Relaxed structures from a DFT study of these cases:
- bis(cyclopentadienyl)dimethylhafnium adsorbed on amorphous MoO3 with 4.1 OH per nm² (a model of molybdenum's native oxide)
- the reaction HfCp2Me2 → HfC12H16* (in which its Hf-C bond parts; HfCp2Me2 = bis(cyclopentadienyl)dimethylhafnium) on amorphous MoO3 with 4.1 OH per nm² (a model of molybdenum's native oxide)
- the reaction O-H* + HfCp2Me2 → O-Hf(C5H5)2Me* + CH4 (HfCp2Me2 = bis(cyclopentadienyl)dimethylhafnium) on amorphous MoO3 with 4.1 OH per nm² (a model of molybdenum's native oxide)
- the reaction HfCp2Me2 → Hf(C5H5)2Me* + Me* (HfCp2Me2 = bis(cyclopentadienyl)dimethylhafnium) on amorphous MoO3 with 4.1 OH per nm² (a model of molybdenum's native oxide)
- the reaction O-H* + HfCp2Me2 → O-Hf(C5H5)Me2* + CpH (HfCp2Me2 = bis(cyclopentadienyl)dimethylhafnium) on amorphous MoO3 with 4.1 OH per nm² (a model of molybdenum's native oxide)

They can include metastable forms and reference structures, such as a clean host or a free molecule. Learned potentials proposed many of the starting structures, and made any amorphous part.

A slab (C12H22HfMo24O75), relaxed in r2SCAN+rVV10 with the first 43 atoms held:
134
Lattice="13 0 0 -6.5 11.2583 0 0 0 32.5" pbc="T T F"
O -2.15 4.494 6
O -0.95 9.185 7.228
O 8.567 1.091 7.396
Mo -2.117 4.834 7.626
O -1.539 6.527 7.747
O 6.435 5.624 7.984
O 9.152 5.327 8.115
O -0.499 4.086 8.322
O 10.257 3.019 8.43
O 5.812 8.746 8.506
O 2.169 2.164 8.592
O 3.189 4.625 8.637
Mo -1.074 8.255 8.609
O 0.763 7.199 8.722
Mo 8.962 1.84 8.828
O 2.924 8.847 8.979
O 7.749 3.328 9.081
Mo 7.602 5.463 9.164
O -2.623 8.65 9.317
O 4.824 2.537 9.488
Mo 2.947 3.269 9.6
O 0.022 9.267 9.84
O 9.829 0.616 9.915
O -0.38 1.605 9.936
O 7.693 7.056 9.885
Mo 1.635 8.255 9.87
Mo -0.29 3.282 9.985
O -5.095 9.765 10.029
O 7.378 1.193 10.089
Mo 6.277 8.704 10.109
O -2.503 11.09 10.23
Mo 6.331 2.698 10.397
O 1.331 3.843 10.587
O 6.424 4.612 10.554
O -1.199 6.78 10.633
O 5.244 7.024 10.683
O 5.21 9.742 10.908
Mo -3.538 9.984 10.949
O 9.081 5.018 10.977
O -1.529 3.874 11.064
O 2.178 7.141 11.236
O 3.85 4.557 11.278
O 2.118 9.838 11.312
O 2.97 2.053 11.447
Mo 9.05 0.244 11.633
O 9.098 2.449 11.703
Mo 4.892 5.778 11.892
O -2.68 8.592 12.008
O 6.007 2.45 12.059
Mo 9.675 4.044 12.278
Mo -1.495 7.22 12.256
O -4.105 10.893 12.341
O 7.23 8.307 12.376
O 10.34 0.172 12.69
O 0.16 7.773 12.741
O 7.596 0.523 12.89
O -2.111 5.707 12.935
O 6.144 5.193 13.038
Mo 2.775 1.711 13.143
O 3.903 6.694 13.104
O 0.841 1.968 13.223
Mo 2.013 7.261 13.227
O 4.572 0.808 13.404
O 11.1 3.007 13.486
O 8.621 4.373 13.641
O 3.286 3.154 13.847
Mo 6.251 1.162 13.929
Mo 7.217 8.41 14.116
O 1.537 5.969 14.216
O 2.319 8.622 14.203
Mo -0.549 2.311 14.382
O -1.781 7.807 14.487
O 6.546 2.772 14.603
O 5.884 9.367 14.651
O -4.277 9.078 14.821
Mo 6.692 4.762 14.877
O 7.203 6.734 14.881
O 2.49 0.756 14.959
O 12.001 0.836 15.189
H 3.218 9.7 15.244
O 6.35 0.132 15.319
O 0.021 3.459 15.553
O 5.233 4.884 15.674
H -1.29 10.653 15.726
H 9.52 2.446 15.798
H 8.562 6.684 15.793
O 3.499 10.321 15.945
Mo -2.408 8.242 16.022
O -2.172 10.155 15.958
O 10.173 3.014 16.229
H 2.77 3.71 16.232
H 3.63 6.389 16.177
O 7.865 4.526 16.319
O -3.569 6.603 16.282
H -0.739 4.331 16.441
H 1.222 7.538 16.42
Mo -4.042 10.993 16.423
Mo 5.199 10.489 16.68
O -5.778 10.892 16.71
Mo 9.561 4.648 17.001
O -1.317 4.964 17.026
C 3.238 6.864 17.063
O -1.195 7.824 17.116
C 1.97 7.464 17.197
C 2.755 3.591 17.307
O 5.574 8.976 17.379
O -3.825 9.104 17.363
H -4.686 8.687 17.498
O 3.059 0.695 17.662
H 0.727 2.762 17.697
H 4.801 4.219 17.896
O 11.36 0.263 17.971
H 0.096 6.109 17.954
C 1.672 3.111 18.087
C 3.829 3.859 18.19
C -0.685 5.36 18.227
C 3.906 6.978 18.312
H 4.917 6.665 18.515
C 1.849 7.958 18.522
O 9.367 4.561 18.656
Hf 2.052 5.476 18.689
H -0.363 4.496 18.813
H -1.376 5.945 18.829
H 0.986 8.464 18.929
C 3.051 7.674 19.203
C 2.066 3.104 19.443
C 3.399 3.574 19.508
H 3.273 7.927 20.228
H 1.464 2.783 20.278
H 3.987 3.69 20.407
C 1.292 5.743 20.77
H 0.772 6.692 20.932
H 0.662 4.934 21.15
H 2.171 5.767 21.43

A slab (C12H22HfMo24O75), relaxed in r2SCAN+rVV10 with the first 43 atoms held:
134
Lattice="13 0 0 -6.5 11.2583 0 0 0 32.5" pbc="T T F"
O -2.15 4.494 6
O -0.95 9.185 7.228
O 8.567 1.091 7.396
Mo -2.117 4.834 7.626
O -1.539 6.527 7.747
O 6.435 5.624 7.984
O 9.152 5.327 8.115
O -0.499 4.086 8.322
O 10.257 3.019 8.43
O 5.812 8.746 8.506
O 2.169 2.164 8.592
O 3.189 4.625 8.637
Mo -1.074 8.255 8.609
O 0.763 7.199 8.722
Mo 8.962 1.84 8.828
O 2.924 8.847 8.979
O 7.749 3.328 9.081
Mo 7.602 5.463 9.164
O -2.623 8.65 9.317
O 4.824 2.537 9.488
Mo 2.947 3.269 9.6
O 0.022 9.267 9.84
O 9.829 0.616 9.915
O -0.38 1.605 9.936
O 7.693 7.056 9.885
Mo 1.635 8.255 9.87
Mo -0.29 3.282 9.985
O -5.095 9.765 10.029
O 7.378 1.193 10.089
Mo 6.277 8.704 10.109
O -2.503 11.09 10.23
Mo 6.331 2.698 10.397
O 1.331 3.843 10.587
O 6.424 4.612 10.554
O -1.199 6.78 10.633
O 5.244 7.024 10.683
O 5.21 9.742 10.908
Mo -3.538 9.984 10.949
O 9.081 5.018 10.977
O -1.529 3.874 11.064
O 2.178 7.141 11.236
O 3.85 4.557 11.278
O 2.118 9.838 11.312
O 3.043 2.051 11.409
Mo 9.031 0.251 11.63
O 9.102 2.452 11.68
Mo 4.914 5.756 11.891
O 5.961 2.409 12.048
O -2.685 8.611 11.986
Mo 9.682 4.038 12.263
Mo -1.504 7.227 12.258
O 7.27 8.329 12.412
O -4.103 10.896 12.352
O 10.36 0.201 12.643
O 0.15 7.714 12.788
O 7.607 0.548 12.893
O -2.133 5.738 12.944
O 0.81 1.961 12.965
Mo 2.775 1.66 13.078
O 6.109 5.206 13.117
O 3.881 6.671 13.104
Mo 1.972 7.023 13.209
O 11.101 3.049 13.518
O 4.5 0.744 13.608
O 8.607 4.373 13.596
O 1.459 5.516 13.776
O 3.243 3.064 13.888
Mo 6.283 1.189 13.985
Mo 7.117 8.403 14.134
Mo -0.531 2.17 14.201
O -1.934 8.018 14.49
O 2.131 8.114 14.541
O 6.538 2.83 14.618
O 5.656 9.263 14.625
O 11.946 0.635 14.905
O 2.032 0.707 14.851
Mo 6.835 4.781 14.902
O 7.248 6.755 14.864
H -2.211 10.786 14.933
O -4.523 9.248 14.976
H 2.679 9.381 14.999
O 3.166 10.24 15.301
O 6.475 0.221 15.36
O 0.091 3.132 15.475
H 2.535 4.534 15.533
H -0.905 4.652 15.724
O -2.469 10.435 15.816
O 5.534 4.91 15.952
H 8.587 6.875 16.04
O -1.542 5.277 16.123
Mo -2.446 8.417 16.081
O 8.265 4.537 16.238
Mo 4.732 10.36 16.169
Mo -4.441 10.984 16.305
H 3.632 3.621 16.459
C 2.702 4.199 16.558
O -3.586 6.957 16.563
H 1.792 3.578 16.682
O -6.111 10.65 16.679
O 10.417 2.811 16.844
Mo 9.949 4.484 16.939
H 5.597 2.219 17.039
O -1.124 8.201 17.085
H 10.672 1.394 17.151
H 3.647 6.016 17.19
O 4.798 8.997 17.153
O 10.87 0.407 17.385
O 2.489 1.067 17.457
C 2.812 5.389 17.501
H 1.89 5.971 17.495
O -3.735 9.471 17.534
H -4.405 8.89 17.913
H -0.164 1.659 18.097
C 5.246 2.329 18.056
H 0.041 4.324 18.156
H 5.414 4.515 18.388
H 4.774 0.237 18.635
Hf 2.792 2.707 18.552
O 9.888 4.872 18.587
H 3.016 5.145 18.559
C 5.153 3.543 18.777
C 4.832 1.28 18.908
C 0.342 2.239 18.854
C 0.467 3.64 18.877
C 1.045 1.717 19.968
C 1.232 3.996 20.021
C 4.446 1.844 20.143
C 4.648 3.253 20.065
H 1.147 0.67 20.216
H 1.477 5 20.332
C 1.572 2.808 20.703
H 4.477 3.966 20.857
H 4.095 1.297 21.004
H 2.135 2.746 21.621

A slab (C12H22HfMo24O75), relaxed in r2SCAN+rVV10 with the first 43 atoms held:
134
Lattice="13 0 0 -6.5 11.2583 0 0 0 32.5" pbc="T T F"
O -2.15 4.494 6
O -0.95 9.185 7.228
O 8.567 1.091 7.396
Mo -2.117 4.834 7.626
O -1.539 6.527 7.747
O 6.435 5.624 7.984
O 9.152 5.327 8.115
O -0.499 4.086 8.322
O 10.257 3.019 8.43
O 5.812 8.746 8.506
O 2.169 2.164 8.592
O 3.189 4.625 8.637
Mo -1.074 8.255 8.609
O 0.763 7.199 8.722
Mo 8.962 1.84 8.828
O 2.924 8.847 8.979
O 7.749 3.328 9.081
Mo 7.602 5.463 9.164
O -2.623 8.65 9.317
O 4.824 2.537 9.488
Mo 2.947 3.269 9.6
O 0.022 9.267 9.84
O 9.829 0.616 9.915
O -0.38 1.605 9.936
O 7.693 7.056 9.885
Mo 1.635 8.255 9.87
Mo -0.29 3.282 9.985
O -5.095 9.765 10.029
O 7.378 1.193 10.089
Mo 6.277 8.704 10.109
O -2.503 11.09 10.23
Mo 6.331 2.698 10.397
O 1.331 3.843 10.587
O 6.424 4.612 10.554
O -1.199 6.78 10.633
O 5.244 7.024 10.683
O 5.21 9.742 10.908
Mo -3.538 9.984 10.949
O 9.081 5.018 10.977
O -1.529 3.874 11.064
O 2.178 7.141 11.236
O 3.85 4.557 11.278
O 2.118 9.838 11.312
O 3.045 2.054 11.458
Mo 9.024 0.251 11.62
O 9.078 2.452 11.706
Mo 4.91 5.76 11.885
O -2.716 8.588 11.97
O 5.971 2.439 12.054
Mo 9.676 4.04 12.276
Mo -1.507 7.238 12.258
O 7.094 8.253 12.349
O -4.087 10.901 12.347
O 10.33 0.202 12.654
O 7.537 0.505 12.848
O 0.165 7.736 12.769
O -2.143 5.758 12.939
O 0.856 2.054 13.002
Mo 2.752 1.688 13.138
O 6.119 5.112 13.095
O 3.919 6.668 13.075
Mo 1.95 7.057 13.214
O 11.11 3.123 13.5
O 4.566 0.718 13.61
O 8.612 4.398 13.612
O 1.482 5.564 13.832
O 3.337 3.07 13.894
Mo 6.286 1.157 13.988
Mo 7.038 8.373 14.084
Mo -0.511 2.283 14.235
O -1.869 8.047 14.428
O 2.2 8.165 14.497
O 6.586 2.843 14.62
O 5.625 9.264 14.632
O -4.533 9.149 14.71
O 7.13 6.712 14.843
O 2.13 0.745 14.895
O 11.963 0.748 14.883
Mo 6.754 4.738 14.897
H -2.259 10.735 14.936
H 2.813 9.533 15.001
O 6.578 0.223 15.347
O 3.276 10.376 15.281
O 0.079 3.237 15.516
O 5.337 4.901 15.759
O -2.492 10.374 15.816
H -0.784 4.673 15.881
O -1.521 5.308 16.042
H 8.499 6.858 15.978
Mo -2.465 8.37 16.016
O 8.028 4.636 16.198
Mo 4.82 10.458 16.243
O -3.577 6.793 16.298
Mo -4.428 11.02 16.401
O 10.202 2.938 16.551
O 6.835 10.648 16.606
Mo 9.913 4.616 16.772
O -1.186 8.109 17.048
H 10.649 1.463 17.105
O 4.735 9.107 17.223
O -3.903 9.244 17.306
O 10.881 0.538 17.403
H 4.201 6.634 17.355
H 6.654 7.103 17.478
O 2.426 0.846 17.622
H -4.61 8.681 17.696
H 6.25 3.775 17.958
H 3.857 4.096 18.146
O 9.943 4.873 18.432
C 3.983 6.304 18.358
C 6.997 7.214 18.511
H 8.063 6.978 18.601
C 3.802 4.971 18.774
H 6.8 8.244 18.835
C 6.534 3.835 19.012
H 7.615 3.687 19.09
H 6.058 2.98 19.506
C 3.831 7.144 19.489
H 3.919 8.219 19.492
Hf 5.893 5.786 19.915
C 3.548 4.978 20.167
C 3.544 6.325 20.602
H 8.949 5.373 20.709
H 3.373 4.109 20.783
H 8.005 7.846 21.121
C 8.049 5.627 21.248
C 7.543 6.929 21.452
H 3.373 6.664 21.611
H 7.238 3.637 21.814
C 7.14 4.711 21.822
C 6.31 6.822 22.132
C 6.062 5.443 22.366
H 5.677 7.642 22.434
H 5.205 5.029 22.874

A slab (C12H22HfMo24O75), relaxed in r2SCAN+rVV10 with the first 43 atoms held:
134
Lattice="13 0 0 -6.5 11.2583 0 0 0 32.5" pbc="T T F"
O -2.15 4.494 6
O -0.95 9.185 7.228
O 8.567 1.091 7.396
Mo -2.117 4.834 7.626
O -1.539 6.527 7.747
O 6.435 5.624 7.984
O 9.152 5.327 8.115
O -0.499 4.086 8.322
O 10.257 3.019 8.43
O 5.812 8.746 8.506
O 2.169 2.164 8.592
O 3.189 4.625 8.637
Mo -1.074 8.255 8.609
O 0.763 7.199 8.722
Mo 8.962 1.84 8.828
O 2.924 8.847 8.979
O 7.749 3.328 9.081
Mo 7.602 5.463 9.164
O -2.623 8.65 9.317
O 4.824 2.537 9.488
Mo 2.947 3.269 9.6
O 0.022 9.267 9.84
O 9.829 0.616 9.915
O -0.38 1.605 9.936
O 7.693 7.056 9.885
Mo 1.635 8.255 9.87
Mo -0.29 3.282 9.985
O -5.095 9.765 10.029
O 7.378 1.193 10.089
Mo 6.277 8.704 10.109
O -2.503 11.09 10.23
Mo 6.331 2.698 10.397
O 1.331 3.843 10.587
O 6.424 4.612 10.554
O -1.199 6.78 10.633
O 5.244 7.024 10.683
O 5.21 9.742 10.908
Mo -3.538 9.984 10.949
O 9.081 5.018 10.977
O -1.529 3.874 11.064
O 2.178 7.141 11.236
O 3.85 4.557 11.278
O 2.118 9.838 11.312
O 3.037 2.05 11.418
Mo 9.03 0.251 11.629
O 9.104 2.452 11.684
Mo 4.913 5.758 11.892
O 5.966 2.416 12.05
O -2.688 8.606 11.987
Mo 9.685 4.039 12.263
Mo -1.505 7.227 12.257
O -4.098 10.898 12.349
O 7.26 8.311 12.383
O 10.358 0.2 12.642
O 0.15 7.721 12.784
O 7.603 0.549 12.891
O -2.131 5.735 12.941
O 0.824 1.996 12.967
Mo 2.785 1.671 13.096
O 6.109 5.202 13.115
O 3.881 6.672 13.1
Mo 1.967 7.028 13.208
O 11.11 3.053 13.52
O 4.518 0.743 13.608
O 8.606 4.375 13.592
O 1.452 5.527 13.784
O 3.293 3.078 13.878
Mo 6.289 1.197 13.99
Mo 7.099 8.402 14.105
Mo -0.517 2.183 14.205
O -1.935 8.004 14.488
O 2.131 8.125 14.533
O 6.546 2.84 14.623
O 5.633 9.251 14.588
O 2.043 0.73 14.834
O 11.957 0.641 14.894
Mo 6.843 4.797 14.906
O 7.246 6.759 14.854
O -4.552 9.277 14.931
H -2.194 10.757 14.908
H 2.681 9.405 14.98
O 3.168 10.264 15.273
O 6.496 0.232 15.364
O 0.093 3.144 15.485
H 2.631 4.414 15.52
H -0.883 4.64 15.753
O -2.457 10.409 15.79
O 5.536 4.926 15.945
H 8.6 6.883 16.047
O -1.535 5.27 16.123
Mo -2.414 8.406 16.09
O 8.263 4.548 16.236
Mo 4.73 10.368 16.152
Mo -4.453 10.931 16.258
C 2.669 4.367 16.609
O -3.57 6.95 16.565
O -6.122 10.611 16.645
O 10.402 2.806 16.83
H 1.763 3.764 16.803
H 3.637 3.855 16.75
Mo 9.955 4.484 16.934
H 3.466 6.347 16.854
H 5.598 2.482 16.96
H 1.706 6.26 16.989
H 10.66 1.389 17.144
O -1.074 8.176 17.063
O 4.777 8.994 17.118
C 2.639 5.751 17.24
O 10.868 0.405 17.377
O 2.478 1.029 17.428
O -3.702 9.448 17.523
H -4.353 8.861 17.924
H -0.265 2.015 17.953
C 5.257 2.478 17.985
H 0.261 4.607 18.34
H 2.728 5.74 18.331
H 4.96 0.32 18.389
Hf 2.794 2.621 18.522
H 5.247 4.646 18.498
O 9.899 4.864 18.582
C 4.941 1.338 18.748
C 0.301 2.429 18.774
C 5.075 3.625 18.807
C 0.596 3.794 18.969
C 0.91 1.696 19.821
H 0.876 0.623 19.94
C 4.522 1.769 20.029
C 4.631 3.19 20.071
C 1.403 3.913 20.126
H 1.781 4.833 20.547
C 1.585 2.612 20.662
H 4.228 1.128 20.846
H 4.412 3.819 20.92
H 2.127 2.369 21.562

A slab (C12H22HfMo24O75), relaxed in r2SCAN+rVV10 with the first 43 atoms held:
134
Lattice="13 0 0 -6.5 11.2583 0 0 0 32.5" pbc="T T F"
O -2.15 4.494 6
O -0.95 9.185 7.228
O 8.567 1.091 7.396
Mo -2.117 4.834 7.626
O -1.539 6.527 7.747
O 6.435 5.624 7.984
O 9.152 5.327 8.115
O -0.499 4.086 8.322
O 10.257 3.019 8.43
O 5.812 8.746 8.506
O 2.169 2.164 8.592
O 3.189 4.625 8.637
Mo -1.074 8.255 8.609
O 0.763 7.199 8.722
Mo 8.962 1.84 8.828
O 2.924 8.847 8.979
O 7.749 3.328 9.081
Mo 7.602 5.463 9.164
O -2.623 8.65 9.317
O 4.824 2.537 9.488
Mo 2.947 3.269 9.6
O 0.022 9.267 9.84
O 9.829 0.616 9.915
O -0.38 1.605 9.936
O 7.693 7.056 9.885
Mo 1.635 8.255 9.87
Mo -0.29 3.282 9.985
O -5.095 9.765 10.029
O 7.378 1.193 10.089
Mo 6.277 8.704 10.109
O -2.503 11.09 10.23
Mo 6.331 2.698 10.397
O 1.331 3.843 10.587
O 6.424 4.612 10.554
O -1.199 6.78 10.633
O 5.244 7.024 10.683
O 5.21 9.742 10.908
Mo -3.538 9.984 10.949
O 9.081 5.018 10.977
O -1.529 3.874 11.064
O 2.178 7.141 11.236
O 3.85 4.557 11.278
O 2.118 9.838 11.312
O 3.048 2.055 11.415
Mo 9.03 0.252 11.63
O 9.094 2.453 11.683
Mo 4.914 5.758 11.891
O 5.959 2.406 12.047
O -2.687 8.609 11.985
Mo 9.68 4.038 12.264
Mo -1.503 7.226 12.258
O 7.253 8.323 12.413
O -4.103 10.894 12.354
O 10.358 0.204 12.645
O 0.151 7.712 12.786
O 7.605 0.543 12.894
O -2.13 5.734 12.94
O 0.809 1.945 12.958
Mo 2.775 1.66 13.082
O 6.112 5.201 13.111
O 3.888 6.683 13.1
Mo 1.98 7.044 13.214
O 11.098 3.04 13.505
O 4.498 0.748 13.611
O 8.606 4.379 13.598
O 1.476 5.551 13.822
O 3.221 3.068 13.899
Mo 6.283 1.19 13.984
Mo 7.099 8.399 14.134
Mo -0.528 2.175 14.193
O -1.928 8.005 14.482
O 2.146 8.169 14.513
O 6.546 2.83 14.609
O 5.647 9.269 14.636
O 11.963 0.647 14.923
O 2.039 0.704 14.866
Mo 6.824 4.78 14.902
O 7.229 6.752 14.87
H -2.202 10.756 14.932
O -4.525 9.237 14.965
H 2.684 9.436 15
O 3.171 10.287 15.319
O 6.472 0.224 15.363
O 0.105 3.165 15.439
H 2.546 4.466 15.669
H -0.902 4.686 15.678
O -2.461 10.406 15.814
O 5.508 4.9 15.936
O -1.568 5.298 16.048
H 8.574 6.867 16.027
Mo -2.439 8.389 16.077
O 8.242 4.527 16.247
Mo 4.74 10.377 16.186
Mo -4.437 10.946 16.296
O -3.593 6.931 16.543
H 3.601 3.465 16.557
C 2.704 4.09 16.681
O -6.105 10.615 16.683
O 10.438 2.831 16.791
H 1.771 3.507 16.805
Mo 9.95 4.499 16.9
O -1.116 8.164 17.076
H 10.727 1.408 17.155
O 4.782 9.013 17.169
H 5.417 1.434 17.322
O 10.915 0.431 17.412
H 3.776 5.806 17.393
O 2.493 0.995 17.487
O -3.731 9.424 17.526
H 2.011 5.896 17.639
C 2.883 5.243 17.66
H -0.321 3.06 17.852
H -4.401 8.835 17.892
H 5.526 4.014 18.044
C 5.135 1.844 18.284
O 9.929 4.875 18.552
Hf 2.753 2.57 18.672
C 5.189 3.198 18.668
H 3.025 4.961 18.722
C 0.241 2.88 18.758
H 0.222 0.67 18.882
C 0.517 1.615 19.313
H 4.445 0.031 19.374
C 4.625 1.097 19.376
H 0.721 4.931 19.477
C 0.801 3.863 19.614
C 4.704 3.299 19.999
C 4.376 1.992 20.44
C 1.294 1.802 20.478
H 4.643 4.204 20.586
C 1.458 3.205 20.674
H 1.651 1.022 21.132
H 4.006 1.73 21.418
H 1.971 3.677 21.497

A slab (C12H22HfMo24O75), relaxed in r2SCAN+rVV10 with the first 43 atoms held:
134
Lattice="13 0 0 -6.5 11.2583 0 0 0 32.5" pbc="T T F"
O -2.151 4.494 6
O -0.95 9.185 7.229
O 8.567 1.091 7.396
Mo -2.117 4.834 7.626
O -1.539 6.527 7.747
O 6.435 5.624 7.984
O 9.152 5.327 8.115
O -0.499 4.087 8.322
O 10.257 3.019 8.43
O 5.813 8.746 8.506
O 2.169 2.164 8.592
O 3.189 4.625 8.637
Mo -1.074 8.255 8.609
O 0.763 7.199 8.722
Mo 8.963 1.84 8.828
O 2.924 8.847 8.979
O 7.749 3.328 9.081
Mo 7.602 5.463 9.164
O -2.623 8.65 9.317
O 4.824 2.537 9.488
Mo 2.947 3.269 9.6
O 0.022 9.267 9.84
O 9.829 0.616 9.915
O -0.38 1.605 9.937
O 7.693 7.056 9.885
Mo 1.635 8.255 9.87
Mo -0.291 3.282 9.985
O -5.095 9.765 10.029
O 7.378 1.193 10.089
Mo 6.277 8.704 10.109
O -2.503 11.09 10.23
Mo 6.331 2.698 10.397
O 1.331 3.843 10.587
O 6.424 4.612 10.554
O -1.199 6.78 10.633
O 5.244 7.024 10.683
O 5.21 9.742 10.908
Mo -3.538 9.984 10.949
O 9.081 5.018 10.977
O -1.529 3.874 11.064
O 2.178 7.141 11.236
O 3.85 4.557 11.278
O 2.118 9.838 11.312
O 3.037 2.05 11.437
Mo 9.011 0.253 11.617
O 9.053 2.439 11.652
Mo 4.921 5.753 11.897
O -2.681 8.614 11.995
O 5.961 2.438 12.052
Mo 9.667 4.007 12.252
Mo -1.505 7.239 12.252
O -4.085 10.901 12.347
O 7.166 8.307 12.399
O 10.307 0.21 12.666
O 7.522 0.514 12.836
O 0.145 7.722 12.789
O 0.829 2.025 12.991
O -2.176 5.767 12.956
Mo 2.729 1.714 13.117
O 6.104 5.161 13.119
O 3.901 6.677 13.083
Mo 1.97 7.016 13.209
O 11.068 3.043 13.459
O 4.532 0.755 13.631
O 8.58 4.36 13.563
O 1.453 5.511 13.754
O 3.286 3.113 13.86
Mo 6.273 1.17 13.983
Mo 7.118 8.373 14.135
Mo -0.562 2.2 14.223
O -1.93 8.036 14.512
O 2.135 8.092 14.539
O 6.572 2.834 14.627
O 5.681 9.213 14.703
H -2.531 5.472 14.774
O -4.489 9.178 14.83
O 11.896 0.662 14.889
O 2.095 0.799 14.889
O 7.287 6.707 14.852
Mo 6.867 4.725 14.964
H -2.285 10.858 14.957
H 2.81 9.393 15.073
O 6.566 0.212 15.33
O 3.279 10.226 15.384
O -0.019 3.118 15.525
O -2.252 4.933 15.532
O -2.503 10.499 15.846
O 5.468 4.946 15.856
H 8.588 6.872 16.027
H 0.395 5.692 16.127
Mo -2.499 8.498 16.073
O 8.137 4.577 16.167
Mo 4.842 10.403 16.291
Mo -4.431 11.168 16.439
O -3.59 6.986 16.559
O -6.143 10.726 16.655
C 1.086 5.736 16.955
O -1.206 8.255 17.111
Mo 10.054 4.689 17.236
H 1.304 7.919 17.335
O 4.885 9.049 17.277
H 10.625 1.4 17.385
H 1.473 3.585 17.359
O 10.864 0.444 17.482
O 10.074 3.009 17.487
O -3.842 9.469 17.461
O 2.381 1.077 17.601
C 1.65 4.618 17.607
C 1.554 6.905 17.604
H -4.568 8.937 17.806
O -1.588 5.332 18.187
H 7.615 5.33 18.408
C 2.428 6.503 18.645
C 2.474 5.091 18.655
C 8.65 5.334 18.738
H 8.942 6.323 19.087
Hf 0.126 5.746 19.25
H 3.04 4.473 19.336
H 2.969 7.166 19.302
H 0.236 2.958 19.378
H 8.788 4.604 19.542
H -2.111 7.958 19.574
H 0.402 8.83 19.727
C 0.174 3.709 20.174
C -1.344 7.547 20.214
C -0.011 8.002 20.281
H -0.744 3.524 20.742
H 1.013 3.513 20.849
C -1.477 6.434 21.076
H -2.369 5.842 21.215
C 0.682 7.174 21.205
H 1.716 7.273 21.495
C -0.228 6.21 21.695
H -0.003 5.427 22.401

A slab (C12H22HfMo24O75), relaxed in r2SCAN+rVV10 with the first 43 atoms held:
134
Lattice="13 0 0 -6.5 11.2583 0 0 0 32.5" pbc="T T F"
O -2.15 4.494 6
O -0.95 9.185 7.229
O 8.567 1.091 7.396
Mo -2.117 4.834 7.626
O -1.539 6.527 7.747
O 6.435 5.624 7.984
O 9.152 5.327 8.115
O -0.499 4.086 8.322
O 10.257 3.019 8.43
O 5.812 8.746 8.506
O 2.169 2.164 8.592
O 3.189 4.625 8.637
Mo -1.074 8.255 8.609
O 0.763 7.199 8.722
Mo 8.962 1.84 8.828
O 2.924 8.847 8.979
O 7.749 3.328 9.081
Mo 7.602 5.463 9.164
O -2.623 8.65 9.317
O 4.824 2.537 9.488
Mo 2.947 3.269 9.6
O 0.022 9.267 9.84
O 9.829 0.616 9.915
O -0.38 1.605 9.937
O 7.693 7.056 9.885
Mo 1.635 8.255 9.87
Mo -0.29 3.282 9.985
O -5.095 9.765 10.029
O 7.378 1.193 10.089
Mo 6.277 8.704 10.109
O -2.503 11.09 10.23
Mo 6.331 2.698 10.397
O 1.331 3.843 10.587
O 6.424 4.612 10.554
O -1.199 6.78 10.633
O 5.244 7.024 10.683
O 5.21 9.742 10.908
Mo -3.538 9.984 10.949
O 9.081 5.018 10.977
O -1.529 3.874 11.064
O 2.178 7.141 11.236
O 3.85 4.557 11.278
O 2.118 9.838 11.312
O 3.037 2.05 11.437
Mo 9.011 0.253 11.616
O 9.055 2.44 11.653
Mo 4.921 5.753 11.897
O -2.681 8.614 11.994
O 5.961 2.438 12.052
Mo 9.67 4.009 12.252
Mo -1.503 7.24 12.252
O -4.085 10.901 12.347
O 7.166 8.308 12.399
O 10.307 0.21 12.666
O 7.522 0.515 12.836
O 0.146 7.724 12.789
O 0.83 2.026 12.991
O -2.174 5.766 12.954
Mo 2.73 1.715 13.117
O 6.104 5.161 13.119
O 3.903 6.678 13.083
Mo 1.972 7.016 13.209
O 11.069 3.044 13.459
O 4.532 0.756 13.632
O 8.583 4.362 13.563
O 1.455 5.512 13.754
O 3.286 3.114 13.859
Mo 6.274 1.17 13.983
Mo 7.118 8.374 14.135
Mo -0.562 2.199 14.222
O -1.931 8.038 14.511
O 2.135 8.093 14.538
O 6.574 2.834 14.626
O 5.68 9.212 14.705
H -2.526 5.471 14.773
O -4.49 9.18 14.83
O 11.897 0.661 14.887
O 2.095 0.8 14.889
O 7.288 6.708 14.852
Mo 6.87 4.725 14.964
H -2.286 10.861 14.956
H 2.809 9.394 15.072
O 6.566 0.212 15.33
O 3.278 10.228 15.385
O -0.019 3.116 15.525
O -2.245 4.938 15.535
O -2.504 10.5 15.845
O 5.471 4.945 15.857
H 8.59 6.873 16.026
H 0.389 5.689 16.124
Mo -2.499 8.5 16.071
O 8.141 4.578 16.167
Mo 4.842 10.405 16.291
Mo -4.431 11.17 16.439
O -3.589 6.988 16.558
O -6.143 10.727 16.655
C 1.084 5.733 16.95
O -1.205 8.258 17.109
Mo 10.058 4.696 17.238
H 1.307 7.917 17.325
O 4.885 9.052 17.279
H 10.627 1.404 17.385
H 1.469 3.583 17.358
O 10.864 0.447 17.48
O 10.079 3.016 17.492
O -3.843 9.47 17.46
O 2.381 1.079 17.6
C 1.649 4.616 17.602
C 1.557 6.904 17.595
H -4.569 8.937 17.804
O -1.586 5.341 18.19
H 7.617 5.339 18.406
C 2.478 5.09 18.647
C 2.433 6.502 18.633
C 8.652 5.342 18.738
H 8.944 6.332 19.086
Hf 0.132 5.751 19.248
H 3.044 4.473 19.327
H 2.979 7.165 19.287
H 0.231 2.962 19.376
H 8.789 4.614 19.543
H -2.083 7.984 19.575
H 0.441 8.83 19.73
C 0.175 3.713 20.172
C -1.32 7.565 20.214
C 0.017 8.006 20.283
H -0.743 3.532 20.743
H 1.015 3.515 20.845
C -1.464 6.452 21.075
H -2.362 5.869 21.213
C 0.702 7.17 21.205
H 1.738 7.258 21.494
C -0.217 6.214 21.694
H 0.001 5.428 22.398
